Relaxed structures from a DFT study of C on S's site in free-standing monolayer 2H-WS2

They can include metastable forms and reference structures, such as a clean host or a free molecule. Learned potentials proposed many of the starting structures, and made any amorphous part.

A slab (CS71W36, charge +2), relaxed in r2SCAN+rVV10:
108
Lattice="19.0199 0 0 -9.5099 16.4717 0 0 0 19" pbc="T T F"
S -0.006 1.829 7.843
S 3.201 1.828 7.957
S 6.357 1.827 8.009
S 9.506 1.83 8.022
S 12.669 1.836 8.016
S 15.826 1.815 7.977
S -1.588 4.617 7.966
S 1.597 4.6 7.962
S 4.757 4.578 8.006
S 7.928 4.582 8.023
S 11.096 4.573 8.028
S 14.255 4.574 8.012
S -3.171 7.329 8.01
S -0.003 7.343 7.993
S 3.178 7.336 8.011
S 6.347 7.318 8.023
S 9.504 7.317 8.03
S 12.677 7.326 8.025
S -4.761 10.062 8.019
S -1.584 10.078 8.014
S 1.593 10.069 8.015
S 4.751 10.063 8.022
S 7.925 10.067 8.027
S 11.099 10.057 8.024
S -6.331 12.804 8.007
S -3.158 12.803 8.012
S -0.003 12.809 8.016
S 3.168 12.813 8.02
S 6.338 12.797 8.015
S 9.502 12.803 8.008
S -7.892 15.529 7.961
S -4.738 15.544 7.989
S 4.728 15.542 8.003
S 7.904 15.544 7.975
S -1.576 15.561 8.012
S 1.585 15.551 8.02
W 0.019 0.01 9.49
W 3.177 0.004 9.533
W 1.576 2.735 9.484
W -1.57 2.754 9.494
W 0.007 5.497 9.538
W 6.317 16.458 9.549
W 12.678 0.01 9.579
W 4.752 2.734 9.553
W 11.085 2.738 9.589
W 14.278 2.731 9.565
W 7.925 2.753 9.585
W -3.169 5.488 9.559
W 3.158 5.493 9.555
W 6.333 5.485 9.582
W 9.517 5.485 9.593
W 12.684 5.499 9.586
W -4.745 8.231 9.584
W -1.582 8.248 9.571
W 1.578 8.234 9.572
W 4.762 8.232 9.585
W 7.924 8.244 9.593
W 11.085 8.229 9.592
W -6.339 10.991 9.582
W -3.18 10.975 9.58
W 0.011 10.977 9.58
W 3.171 10.99 9.585
W 6.329 10.975 9.588
W 9.521 10.979 9.583
W -4.742 13.721 9.568
W -1.583 13.737 9.579
W 1.573 13.719 9.583
W 4.764 13.719 9.578
W 7.92 13.745 9.562
W 11.092 13.727 9.554
W -3.174 16.465 9.568
W 0.008 16.467 9.584
C -0.018 1.824 10.373
S 3.128 1.828 11.091
S 6.329 1.823 11.133
S 12.692 1.835 11.143
S 15.899 1.821 11.098
S 1.562 4.535 11.092
S -1.555 4.555 11.096
S 4.732 4.562 11.127
S 14.279 4.565 11.133
S -3.155 7.31 11.136
S -0.003 7.309 11.128
S 3.162 7.314 11.135
S -4.759 10.065 11.147
S -1.582 10.069 11.141
S 1.588 10.058 11.144
S -6.34 12.829 11.132
S -3.167 12.811 11.14
S -0.008 12.808 11.146
S 3.171 12.817 11.146
S 6.351 12.817 11.142
S 9.508 12.829 11.129
S -7.928 15.59 11.091
S -4.77 15.562 11.122
S -1.59 15.563 11.143
S 1.59 15.553 11.146
S 4.754 15.556 11.135
S 7.946 15.604 11.095
S 9.502 1.826 11.151
S 7.918 4.577 11.153
S 11.104 4.57 11.152
S 6.338 7.311 11.152
S 9.504 7.318 11.157
S 12.686 7.324 11.151
S 4.748 10.062 11.152
S 7.927 10.076 11.151
S 11.101 10.068 11.15

A slab (CS71W36, charge +1, net moment 1 μB), relaxed in r2SCAN+rVV10:
108
Lattice="19.0199 0 0 -9.5099 16.4717 0 0 0 19" pbc="T T F"
S -0.001 1.827 7.842
S 3.196 1.822 7.972
S 6.355 1.829 8.015
S 9.51 1.829 8.025
S 12.667 1.831 8.017
S 15.826 1.82 7.976
S -1.594 4.612 7.964
S 1.596 4.608 7.964
S 4.761 4.576 8.01
S 7.927 4.577 8.027
S 11.095 4.576 8.028
S 14.258 4.575 8.011
S -3.174 7.334 8.012
S 0 7.344 7.996
S 3.176 7.335 8.012
S 6.346 7.322 8.025
S 9.509 7.318 8.031
S 12.676 7.323 8.026
S -4.756 10.063 8.023
S -1.587 10.076 8.016
S 1.589 10.075 8.017
S 4.756 10.064 8.023
S 7.924 10.064 8.026
S 11.097 10.062 8.026
S -6.332 12.801 8.013
S -3.161 12.807 8.018
S 0 12.81 8.02
S 3.164 12.809 8.02
S 6.334 12.8 8.015
S 9.509 12.803 8.01
S -7.895 15.535 7.971
S -4.732 15.542 7.998
S 4.731 15.542 8
S 7.898 15.538 7.975
S -1.579 15.556 8.02
S 1.581 15.555 8.021
W 0.005 0.013 9.495
W -1.563 2.749 9.491
W 1.565 2.745 9.489
W 0.001 5.495 9.537
W -6.327 16.464 9.543
W 6.323 16.462 9.547
W 6.341 -0.001 9.577
W 12.679 0.001 9.579
W 4.749 2.733 9.561
W 7.928 2.745 9.589
W 11.092 2.743 9.589
W 14.273 2.733 9.563
W -3.164 5.491 9.558
W 3.163 5.492 9.557
W 6.336 5.49 9.585
W 9.511 5.488 9.594
W 12.684 5.492 9.586
W -4.753 8.234 9.586
W -1.583 8.243 9.573
W 1.584 8.241 9.573
W 4.756 8.234 9.586
W 7.927 8.237 9.593
W 11.093 8.235 9.593
W -6.337 10.982 9.586
W -3.172 10.981 9.585
W 0.002 10.98 9.583
W 3.172 10.982 9.586
W 6.337 10.981 9.587
W 9.512 10.982 9.585
W -7.921 13.732 9.56
W -4.75 13.723 9.575
W -1.581 13.727 9.585
W 1.581 13.725 9.586
W 4.754 13.723 9.578
W 7.921 13.735 9.562
W 0.001 16.47 9.588
C -0.004 1.815 10.383
S 3.122 1.825 11.092
S 6.33 1.828 11.14
S 12.691 1.83 11.142
S 15.9 1.824 11.094
S -1.559 4.549 11.094
S 1.56 4.545 11.092
S 4.736 4.564 11.13
S 14.283 4.565 11.131
S -3.158 7.313 11.136
S 0 7.308 11.125
S 3.16 7.314 11.136
S -1.584 10.065 11.146
S 1.586 10.063 11.146
S -6.344 12.823 11.138
S -3.169 12.813 11.147
S 3.17 12.814 11.148
S 6.346 12.821 11.141
S 9.51 12.829 11.132
S -7.933 15.593 11.096
S -4.761 15.557 11.131
S -1.589 15.558 11.148
S 1.59 15.556 11.149
S 4.759 15.556 11.135
S 7.938 15.596 11.097
S 9.509 1.827 11.155
S 7.918 4.575 11.153
S 11.103 4.573 11.154
S 6.337 7.317 11.153
S 9.509 7.318 11.158
S 12.684 7.319 11.153
S -4.754 10.064 11.151
S 4.754 10.064 11.152
S 7.925 10.073 11.152
S 11.097 10.071 11.152
S -0.001 12.808 11.151

A slab (CS71W36), relaxed in r2SCAN+rVV10:
108
Lattice="19.0199 0 0 -9.5099 16.4717 0 0 0 19" pbc="T T F"
S 0.001 1.83 7.841
S 3.2 1.818 7.979
S 6.354 1.828 8.019
S 9.511 1.831 8.029
S 12.668 1.828 8.019
S 15.821 1.818 7.979
S -1.589 4.606 7.979
S 1.59 4.606 7.979
S 4.758 4.577 8.016
S 7.927 4.577 8.031
S 11.094 4.576 8.031
S 14.263 4.577 8.016
S -3.174 7.333 8.019
S 0.001 7.346 8.004
S 3.175 7.333 8.019
S 6.343 7.321 8.031
S 9.511 7.32 8.035
S 12.679 7.321 8.031
S -4.755 10.065 8.029
S -1.585 10.073 8.024
S 1.587 10.073 8.024
S 4.756 10.065 8.029
S 7.926 10.064 8.031
S 11.095 10.064 8.031
S -6.331 12.801 8.019
S -3.163 12.806 8.024
S 0.001 12.811 8.026
S 3.165 12.806 8.024
S 6.332 12.801 8.019
S 9.511 12.808 8.016
S -7.9 15.537 7.979
S -4.732 15.544 8.004
S 4.733 15.544 8.004
S 7.901 15.537 7.979
S -1.577 15.553 8.024
S 1.579 15.553 8.024
W 0.001 0.026 9.499
W -1.562 2.732 9.499
W 1.563 2.732 9.499
W 0.001 5.503 9.548
W -6.329 16.465 9.548
W 6.33 16.465 9.548
W 9.511 -0.001 9.59
W 4.753 2.735 9.565
W 7.925 2.744 9.591
W 11.096 2.744 9.591
W 14.268 2.735 9.565
W -3.159 5.493 9.565
W 3.161 5.493 9.565
W 6.337 5.488 9.589
W 9.511 5.49 9.596
W 12.685 5.488 9.589
W -4.753 8.235 9.591
W -1.584 8.24 9.58
W 1.585 8.24 9.58
W 4.755 8.236 9.591
W 7.925 8.236 9.596
W 11.096 8.236 9.596
W -6.339 10.982 9.591
W -3.169 10.981 9.59
W 0.001 10.982 9.589
W 3.17 10.981 9.59
W 6.34 10.982 9.591
W 9.511 10.986 9.589
W -7.917 13.734 9.565
W -4.75 13.724 9.58
W -1.583 13.725 9.589
W 1.584 13.725 9.589
W 4.751 13.724 9.58
W 7.918 13.734 9.565
W -3.165 16.469 9.58
W 3.167 16.469 9.58
C 0.001 1.83 10.402
S 3.129 1.822 11.098
S 6.329 1.826 11.143
S 12.692 1.826 11.143
S 15.892 1.822 11.098
S -1.557 4.543 11.098
S 1.558 4.543 11.098
S 4.737 4.564 11.134
S 14.285 4.564 11.134
S -3.161 7.312 11.143
S 0.001 7.314 11.134
S 3.162 7.312 11.143
S -6.342 12.823 11.143
S 6.343 12.823 11.143
S 9.511 12.833 11.134
S -7.939 15.596 11.098
S -4.76 15.56 11.134
S 4.761 15.56 11.134
S 7.94 15.596 11.098
S 9.511 1.829 11.154
S 7.92 4.573 11.155
S 11.101 4.573 11.155
S 6.336 7.317 11.155
S 9.511 7.32 11.159
S 12.685 7.317 11.155
S -4.754 10.066 11.154
S -1.583 10.064 11.151
S 1.585 10.064 11.151
S 4.755 10.066 11.154
S 7.927 10.072 11.155
S 11.094 10.072 11.155
S -3.17 12.813 11.151
S 0.001 12.811 11.153
S 3.172 12.813 11.151
S -1.586 15.556 11.151
S 1.588 15.556 11.151

A slab (CS71W36, net moment 2 μB), relaxed in r2SCAN+rVV10:
108
Lattice="19.0199 0 0 -9.5099 16.4717 0 0 0 19" pbc="T T F"
S 0.001 1.828 7.841
S 3.178 1.829 7.985
S 6.347 1.83 8.019
S 9.511 1.829 8.031
S 12.675 1.83 8.02
S 15.844 1.83 7.986
S -1.595 4.597 7.965
S 1.596 4.597 7.964
S 4.764 4.576 8.014
S 7.927 4.575 8.032
S 11.094 4.575 8.032
S 14.258 4.576 8.014
S -3.173 7.328 8.015
S 0 7.333 8.003
S 3.174 7.328 8.015
S 6.344 7.322 8.028
S 9.511 7.318 8.034
S 12.677 7.322 8.029
S -4.755 10.065 8.027
S -1.587 10.073 8.021
S 1.587 10.073 8.021
S 4.756 10.065 8.027
S 7.923 10.063 8.029
S 11.098 10.063 8.029
S -6.337 12.807 8.019
S -3.165 12.811 8.025
S 0 12.812 8.027
S 3.166 12.811 8.025
S 6.338 12.807 8.019
S 9.51 12.802 8.011
S -7.908 15.546 7.981
S -4.741 15.549 8.006
S 4.742 15.549 8.006
S 7.909 15.546 7.981
S -1.583 15.557 8.028
S 1.584 15.557 8.028
W 0 0.051 9.51
W -1.529 2.741 9.5
W 1.531 2.742 9.499
W 0.001 5.477 9.539
W 6.335 0.003 9.583
W 9.511 -0.001 9.593
W 12.686 0.003 9.583
W 4.746 2.74 9.568
W 7.924 2.742 9.593
W 11.097 2.742 9.593
W 14.275 2.74 9.568
W -3.164 5.484 9.562
W 3.165 5.484 9.562
W 6.337 5.491 9.588
W 9.511 5.488 9.597
W 12.684 5.491 9.588
W -4.752 8.233 9.588
W -1.584 8.237 9.576
W 1.585 8.237 9.576
W 4.753 8.233 9.588
W 7.926 8.236 9.595
W 11.095 8.236 9.595
W -6.338 10.984 9.589
W -3.17 10.982 9.589
W 0 10.979 9.587
W 3.171 10.982 9.589
W 6.339 10.983 9.589
W 9.51 10.982 9.587
W -4.755 13.728 9.581
W -1.583 13.726 9.59
W 1.584 13.726 9.59
W 4.756 13.728 9.581
W 7.932 13.733 9.566
W 11.089 13.733 9.566
W -6.335 16.463 9.552
W 6.337 16.463 9.552
C 0.002 1.802 10.529
S 3.106 1.834 11.097
S 6.323 1.831 11.147
S 12.698 1.831 11.147
S 15.916 1.834 11.097
S -1.558 4.535 11.105
S 1.559 4.535 11.105
S 4.739 4.566 11.135
S 14.283 4.566 11.135
S -3.158 7.308 11.139
S 0.001 7.295 11.124
S 3.159 7.307 11.139
S -1.584 10.061 11.148
S 1.585 10.06 11.148
S -6.35 12.826 11.142
S 6.35 12.826 11.142
S 9.51 12.825 11.137
S -7.949 15.598 11.108
S -4.769 15.562 11.139
S 4.77 15.562 11.139
S 7.95 15.598 11.109
S 9.511 1.828 11.157
S 7.919 4.573 11.155
S 11.103 4.573 11.155
S 6.336 7.319 11.154
S 9.511 7.319 11.159
S 12.685 7.319 11.155
S -4.754 10.065 11.152
S 4.755 10.064 11.152
S 7.924 10.071 11.153
S 11.096 10.071 11.153
S -3.173 12.814 11.15
S 0 12.808 11.153
S 3.173 12.814 11.15
S -1.591 15.559 11.151
S 1.592 15.559 11.151

A slab (CS71W36), relaxed in HSE06:
108
Lattice="18.9535 0 0 -9.4768 16.4142 0 0 0 19" pbc="T T F"
S 0 1.824 7.854
S 3.192 1.812 7.971
S 6.332 1.822 8.014
S 9.477 1.825 8.025
S 12.622 1.822 8.014
S 15.762 1.812 7.971
S -1.586 4.593 7.971
S 1.586 4.594 7.971
S 4.742 4.562 8.012
S 7.899 4.561 8.026
S 11.054 4.561 8.026
S 14.211 4.562 8.012
S -3.164 7.308 8.014
S 0 7.321 7.999
S 3.164 7.308 8.013
S 6.32 7.296 8.026
S 9.477 7.295 8.031
S 12.633 7.296 8.027
S -4.739 10.03 8.025
S -1.58 10.038 8.019
S 1.581 10.038 8.018
S 4.739 10.03 8.024
S 7.898 10.028 8.026
S 11.056 10.028 8.026
S -6.309 12.756 8.014
S -3.153 12.762 8.019
S 0 12.766 8.021
S 3.153 12.762 8.018
S 6.309 12.756 8.013
S 9.477 12.762 8.012
S -7.871 15.479 7.971
S -4.716 15.489 7.999
S -1.572 15.499 8.019
S 1.572 15.499 8.019
S 4.716 15.489 7.999
S 7.871 15.479 7.971
W 0 0.015 9.487
W -1.566 2.728 9.487
W 1.567 2.728 9.487
W 0 5.483 9.537
W -6.308 16.408 9.537
W 6.308 16.408 9.537
W 9.477 -0.001 9.581
W 4.737 2.726 9.556
W 7.897 2.735 9.582
W 11.057 2.735 9.582
W 14.217 2.726 9.556
W -3.149 5.474 9.556
W 3.15 5.475 9.556
W 6.315 5.469 9.58
W 9.477 5.471 9.587
W 12.639 5.469 9.58
W -4.737 8.207 9.582
W -1.579 8.212 9.57
W 1.58 8.212 9.57
W 4.738 8.207 9.582
W 7.897 8.207 9.587
W 11.057 8.207 9.587
W -6.317 10.943 9.582
W -3.158 10.943 9.581
W 0 10.944 9.579
W 3.158 10.943 9.581
W 6.318 10.943 9.582
W 9.477 10.947 9.58
W -7.89 13.685 9.556
W -4.734 13.676 9.571
W -1.578 13.678 9.579
W 1.578 13.678 9.579
W 4.734 13.676 9.57
W 7.89 13.685 9.556
W -3.155 16.412 9.57
W 3.155 16.412 9.57
C 0 1.824 10.376
S 3.12 1.816 11.084
S 6.307 1.82 11.129
S 9.477 1.823 11.14
S 12.647 1.82 11.129
S 15.835 1.816 11.084
S -1.553 4.529 11.085
S 1.553 4.529 11.084
S 4.72 4.549 11.121
S 14.234 4.549 11.121
S 7.892 4.557 11.142
S 11.062 4.557 11.142
S -3.15 7.287 11.129
S 0 7.288 11.119
S 3.151 7.287 11.129
S 6.313 7.291 11.142
S 9.477 7.295 11.146
S 12.64 7.291 11.142
S -4.737 10.031 11.14
S -1.578 10.029 11.137
S 1.579 10.029 11.136
S 4.738 10.031 11.14
S 7.898 10.037 11.142
S 11.055 10.037 11.142
S -6.32 12.778 11.129
S -3.16 12.768 11.137
S 0 12.766 11.139
S 3.16 12.768 11.136
S 6.32 12.778 11.129
S 9.477 12.788 11.121
S -7.91 15.541 11.084
S -4.744 15.506 11.119
S -1.582 15.502 11.137
S 1.582 15.502 11.137
S 4.745 15.506 11.119
S 7.91 15.54 11.084

A slab (CS71W36, charge -1, net moment 1 μB), relaxed in r2SCAN+rVV10:
108
Lattice="19.0199 0 0 -9.5099 16.4717 0 0 0 19" pbc="T T F"
S 0.001 1.83 7.837
S 3.187 1.825 7.982
S 6.347 1.828 8.023
S 9.511 1.83 8.036
S 12.675 1.828 8.024
S 15.834 1.825 7.983
S -1.588 4.592 7.983
S 1.589 4.592 7.983
S 4.759 4.577 8.019
S 7.927 4.575 8.036
S 11.094 4.575 8.037
S 14.262 4.577 8.02
S -3.171 7.326 8.024
S 0.001 7.335 8.011
S 3.172 7.326 8.023
S 6.341 7.322 8.036
S 9.511 7.321 8.041
S 12.68 7.322 8.037
S -4.754 10.066 8.036
S -1.585 10.07 8.031
S 1.586 10.07 8.031
S 4.755 10.066 8.036
S 7.925 10.065 8.037
S 11.096 10.065 8.037
S -6.335 12.806 8.023
S -3.166 12.808 8.031
S 0.001 12.811 8.034
S 3.167 12.809 8.031
S 6.336 12.807 8.023
S 9.51 12.807 8.019
S -7.912 15.545 7.982
S -4.742 15.549 8.01
S 4.743 15.549 8.011
S 7.913 15.545 7.983
S -1.58 15.554 8.031
S 1.582 15.554 8.031
W 0 0.058 9.505
W -1.534 2.716 9.506
W 1.535 2.716 9.505
W 3.17 0 9.552
W 6.338 -0.001 9.586
W 9.511 -0.001 9.596
W 12.683 -0.001 9.586
W 15.851 0 9.552
W 4.747 2.741 9.57
W 7.922 2.742 9.596
W 11.099 2.742 9.596
W 14.274 2.741 9.57
W -3.162 5.485 9.57
W 0.001 5.489 9.552
W 3.163 5.485 9.57
W 6.336 5.488 9.593
W 9.511 5.489 9.601
W 12.685 5.488 9.594
W -4.75 8.234 9.596
W -1.582 8.234 9.586
W 1.584 8.234 9.586
W 4.752 8.234 9.596
W 7.924 8.237 9.601
W 11.097 8.236 9.601
W -6.339 10.985 9.596
W -3.169 10.981 9.596
W 0.001 10.981 9.596
W 3.17 10.981 9.596
W 6.34 10.985 9.596
W 9.511 10.986 9.593
W -7.925 13.735 9.57
W -4.755 13.729 9.586
W -1.584 13.726 9.596
W 1.586 13.726 9.596
W 4.756 13.729 9.586
W 7.926 13.735 9.57
C 0.001 1.83 10.532
S 3.114 1.831 11.106
S 6.322 1.829 11.148
S 12.699 1.829 11.148
S 15.908 1.831 11.106
S -1.557 4.525 11.106
S 1.558 4.525 11.106
S 4.737 4.564 11.139
S 14.284 4.564 11.14
S -3.159 7.305 11.148
S 0.001 7.301 11.138
S 3.16 7.305 11.148
S -6.348 12.828 11.148
S 6.349 12.828 11.148
S 9.511 12.833 11.139
S -7.954 15.605 11.106
S -4.771 15.566 11.138
S 4.772 15.566 11.138
S 7.955 15.605 11.106
S 9.511 1.829 11.158
S 7.919 4.572 11.159
S 11.102 4.572 11.159
S 6.335 7.317 11.159
S 9.51 7.321 11.163
S 12.686 7.317 11.159
S -4.754 10.066 11.159
S -1.583 10.06 11.156
S 1.585 10.06 11.156
S 4.755 10.066 11.158
S 7.926 10.073 11.159
S 11.095 10.073 11.159
S -3.174 12.815 11.155
S 0.001 12.811 11.159
S 3.175 12.815 11.156
S -1.59 15.558 11.155
S 1.591 15.558 11.156

A slab (CS71W36, charge -1, net moment 1 μB), relaxed in HSE06:
108
Lattice="18.9535 0 0 -9.4768 16.4142 0 0 0 19" pbc="T T F"
S 0.001 1.823 7.845
S 3.176 1.818 7.983
S 6.324 1.822 8.025
S 9.477 1.824 8.037
S 12.63 1.822 8.025
S 15.777 1.818 7.984
S -1.583 4.577 7.983
S 1.583 4.578 7.984
S 4.743 4.562 8.021
S 7.899 4.559 8.038
S 11.055 4.559 8.038
S 14.211 4.562 8.021
S -3.16 7.301 8.025
S 0 7.31 8.013
S 3.161 7.301 8.025
S 6.319 7.297 8.038
S 9.477 7.295 8.043
S 12.635 7.296 8.038
S -4.738 10.031 8.037
S -1.58 10.035 8.033
S 1.58 10.035 8.033
S 4.738 10.031 8.037
S 7.896 10.029 8.038
S 11.057 10.029 8.038
S -6.313 12.762 8.025
S -3.155 12.764 8.033
S 0 12.767 8.036
S 3.156 12.764 8.033
S 6.314 12.762 8.025
S 9.477 12.761 8.021
S -7.884 15.49 7.983
S -4.725 15.495 8.012
S -1.575 15.5 8.033
S 1.576 15.5 8.033
S 4.726 15.495 8.013
S 7.883 15.49 7.984
W 3.159 0 9.548
W 15.795 0 9.549
W 0 0.055 9.501
W -1.531 2.708 9.501
W 1.532 2.708 9.501
W 0 5.471 9.549
W 6.316 -0.001 9.583
W 9.477 -0.001 9.593
W 12.638 -0.001 9.583
W 4.731 2.732 9.567
W 7.894 2.733 9.593
W 11.06 2.733 9.593
W 14.224 2.732 9.567
W -3.152 5.466 9.567
W 3.152 5.466 9.567
W 6.314 5.469 9.59
W 9.477 5.47 9.598
W 12.64 5.469 9.59
W -4.734 8.205 9.593
W -1.577 8.205 9.583
W 1.578 8.206 9.583
W 4.735 8.205 9.593
W 7.896 8.208 9.598
W 11.058 8.208 9.598
W -6.317 10.947 9.593
W -3.158 10.943 9.593
W 0 10.943 9.593
W 3.159 10.943 9.594
W 6.318 10.947 9.593
W 9.477 10.947 9.59
W -7.898 13.687 9.567
W -4.738 13.681 9.583
W -1.579 13.678 9.593
W 1.58 13.678 9.593
W 4.739 13.681 9.583
W 7.898 13.687 9.568
C 0 1.823 10.529
S 3.103 1.825 11.098
S 6.299 1.823 11.14
S 12.655 1.823 11.141
S 15.852 1.825 11.099
S -1.552 4.509 11.098
S 1.553 4.51 11.098
S 4.72 4.549 11.132
S 14.234 4.549 11.132
S -3.149 7.279 11.14
S 0 7.276 11.13
S 3.149 7.279 11.14
S -1.579 10.025 11.148
S 1.579 10.025 11.148
S -6.326 12.783 11.14
S -3.164 12.77 11.148
S 3.164 12.77 11.148
S 6.327 12.783 11.141
S 9.477 12.788 11.132
S -4.755 15.512 11.13
S -1.585 15.504 11.148
S 1.585 15.504 11.148
S 4.755 15.512 11.131
S -7.927 15.551 11.098
S 7.927 15.55 11.098
S 9.477 1.823 11.151
S 7.891 4.556 11.151
S 11.062 4.556 11.151
S 6.312 7.291 11.151
S 9.477 7.295 11.155
S 12.642 7.291 11.151
S -4.738 10.031 11.15
S 4.738 10.031 11.151
S 7.898 10.037 11.152
S 11.056 10.038 11.151
S 0 12.766 11.151

A slab (CS71W36, charge -2), relaxed in r2SCAN+rVV10:
108
Lattice="19.0199 0 0 -9.5099 16.4717 0 0 0 19" pbc="T T F"
S 0 1.83 7.818
S 3.173 1.834 8.017
S 6.343 1.826 8.044
S 12.678 1.826 8.045
S 15.848 1.834 8.018
S -1.59 4.575 8.018
S 1.591 4.575 8.017
S 4.763 4.58 8.041
S 14.257 4.58 8.042
S -3.168 7.325 8.045
S 0 7.321 8.039
S 3.169 7.325 8.044
S -6.335 12.81 8.045
S 6.336 12.81 8.045
S 9.51 12.801 8.042
S -7.928 15.552 8.018
S -4.754 15.556 8.039
S 4.755 15.556 8.04
S 7.929 15.552 8.018
S 9.511 1.827 8.057
S 7.928 4.573 8.056
S 11.093 4.573 8.057
S 6.34 7.323 8.056
S 9.51 7.32 8.061
S 12.681 7.323 8.057
S -4.752 10.067 8.057
S -1.584 10.067 8.056
S 1.584 10.068 8.056
S 4.753 10.067 8.057
S 7.923 10.065 8.057
S 11.098 10.064 8.057
S -3.168 12.811 8.056
S 0 12.811 8.059
S 3.169 12.811 8.056
S -1.584 15.554 8.056
S 1.585 15.554 8.056
W 0 0.111 9.548
W -1.489 2.69 9.548
W 1.49 2.69 9.547
W 3.16 0.006 9.583
W 6.334 -0.001 9.61
W 12.687 -0.001 9.611
W 15.861 0.006 9.583
W 4.756 2.75 9.595
W 7.921 2.74 9.616
W 11.1 2.74 9.617
W 14.265 2.75 9.596
W 0 5.479 9.583
W 3.175 5.488 9.595
W 6.339 5.489 9.613
W 9.51 5.488 9.621
W 12.682 5.489 9.614
W 15.846 5.488 9.596
W -4.748 8.234 9.617
W -1.581 8.23 9.611
W 1.582 8.23 9.61
W 4.749 8.234 9.616
W 7.923 8.236 9.621
W 11.098 8.236 9.621
W -6.337 10.987 9.617
W -3.168 10.982 9.619
W 0 10.98 9.62
W 3.169 10.982 9.619
W 6.338 10.987 9.617
W 9.51 10.982 9.614
W -4.758 13.732 9.611
W -1.585 13.726 9.619
W 1.586 13.726 9.62
W 4.758 13.732 9.611
W 7.93 13.723 9.596
W 11.091 13.723 9.596
W 0 16.47 9.619
C 0.001 1.831 10.613
S 3.114 1.844 11.135
S 15.907 1.844 11.137
S -1.568 4.52 11.136
S 1.57 4.52 11.136
S -7.965 15.598 11.136
S 7.966 15.598 11.137
S 6.322 1.829 11.173
S 9.51 1.829 11.179
S 12.698 1.829 11.174
S 4.744 4.569 11.162
S 7.921 4.572 11.179
S 11.1 4.572 11.179
S 14.276 4.569 11.163
S -3.16 7.305 11.174
S 0 7.293 11.164
S 3.161 7.305 11.173
S 6.335 7.318 11.179
S 9.51 7.32 11.181
S 12.685 7.318 11.179
S -4.754 10.066 11.179
S -1.583 10.059 11.178
S 1.584 10.058 11.178
S 4.754 10.066 11.179
S 7.925 10.071 11.179
S 11.096 10.071 11.179
S -6.348 12.827 11.174
S -3.175 12.816 11.178
S 0 12.811 11.182
S 3.176 12.816 11.179
S 6.349 12.827 11.174
S 9.51 12.823 11.163
S -4.778 15.57 11.164
S -1.592 15.559 11.178
S 1.592 15.559 11.178
S 4.779 15.57 11.165

A slab (CS71W36, charge -2, net moment 2 μB), relaxed in r2SCAN+rVV10:
108
Lattice="19.0199 0 0 -9.5099 16.4717 0 0 0 19" pbc="T T F"
S 0.001 1.83 7.835
S 3.187 1.825 7.984
S 6.346 1.828 8.029
S 9.511 1.83 8.042
S 12.675 1.829 8.029
S 15.833 1.825 7.984
S -1.588 4.593 7.985
S 1.588 4.592 7.985
S 4.759 4.576 8.025
S 7.928 4.576 8.043
S 11.093 4.575 8.043
S 14.262 4.576 8.026
S -3.172 7.326 8.028
S 0.001 7.335 8.016
S 3.173 7.326 8.028
S 6.34 7.321 8.044
S 9.511 7.32 8.048
S 12.68 7.322 8.043
S -4.754 10.064 8.042
S -1.584 10.07 8.037
S 1.585 10.07 8.038
S 4.756 10.064 8.042
S 7.925 10.065 8.044
S 11.096 10.064 8.044
S -6.335 12.807 8.029
S -3.167 12.808 8.038
S 0.001 12.81 8.041
S 3.168 12.809 8.038
S 6.336 12.806 8.029
S 9.51 12.806 8.025
S -7.913 15.545 7.986
S -4.742 15.548 8.015
S 4.743 15.548 8.016
S 7.913 15.545 7.986
S -1.58 15.555 8.037
S 1.581 15.555 8.038
W 0 0.061 9.505
W -1.533 2.715 9.504
W 1.533 2.714 9.504
W 3.169 0.002 9.552
W 6.337 -0.001 9.588
W 9.511 -0.001 9.6
W 12.684 -0.001 9.589
W 15.851 0.002 9.553
W 4.746 2.739 9.572
W 7.921 2.743 9.599
W 11.1 2.743 9.6
W 14.275 2.739 9.572
W -3.16 5.485 9.572
W 0 5.488 9.553
W 3.161 5.485 9.572
W 6.336 5.486 9.597
W 9.51 5.489 9.605
W 12.684 5.487 9.597
W -4.75 8.232 9.599
W -1.584 8.233 9.589
W 1.585 8.232 9.589
W 4.75 8.233 9.599
W 7.924 8.236 9.605
W 11.096 8.236 9.605
W -6.339 10.986 9.599
W -3.169 10.98 9.6
W 0 10.98 9.599
W 3.17 10.98 9.6
W 6.339 10.986 9.6
W 9.511 10.987 9.597
W -7.925 13.736 9.572
W -4.756 13.729 9.588
W -1.584 13.726 9.599
W 1.585 13.726 9.599
W 4.757 13.729 9.589
W 7.926 13.736 9.573
C 0.001 1.83 10.53
S 3.111 1.832 11.104
S 6.32 1.829 11.148
S 12.701 1.829 11.149
S 15.91 1.832 11.105
S -1.556 4.523 11.105
S 1.557 4.523 11.104
S 4.735 4.562 11.139
S 14.286 4.562 11.139
S -3.159 7.303 11.149
S 0.001 7.298 11.137
S 3.16 7.303 11.149
S -6.348 12.829 11.148
S 6.349 12.829 11.149
S 9.511 12.834 11.14
S -7.956 15.607 11.104
S -4.773 15.566 11.138
S 4.774 15.566 11.138
S 7.956 15.607 11.104
S 9.511 1.829 11.159
S 7.919 4.572 11.16
S 11.101 4.572 11.16
S 6.333 7.316 11.16
S 9.511 7.32 11.165
S 12.687 7.316 11.16
S -4.754 10.065 11.159
S -1.583 10.059 11.156
S 1.584 10.059 11.156
S 4.755 10.065 11.159
S 7.926 10.074 11.16
S 11.094 10.073 11.16
S -3.176 12.815 11.155
S 0.001 12.81 11.159
S 3.176 12.816 11.156
S -1.59 15.559 11.156
S 1.591 15.559 11.156
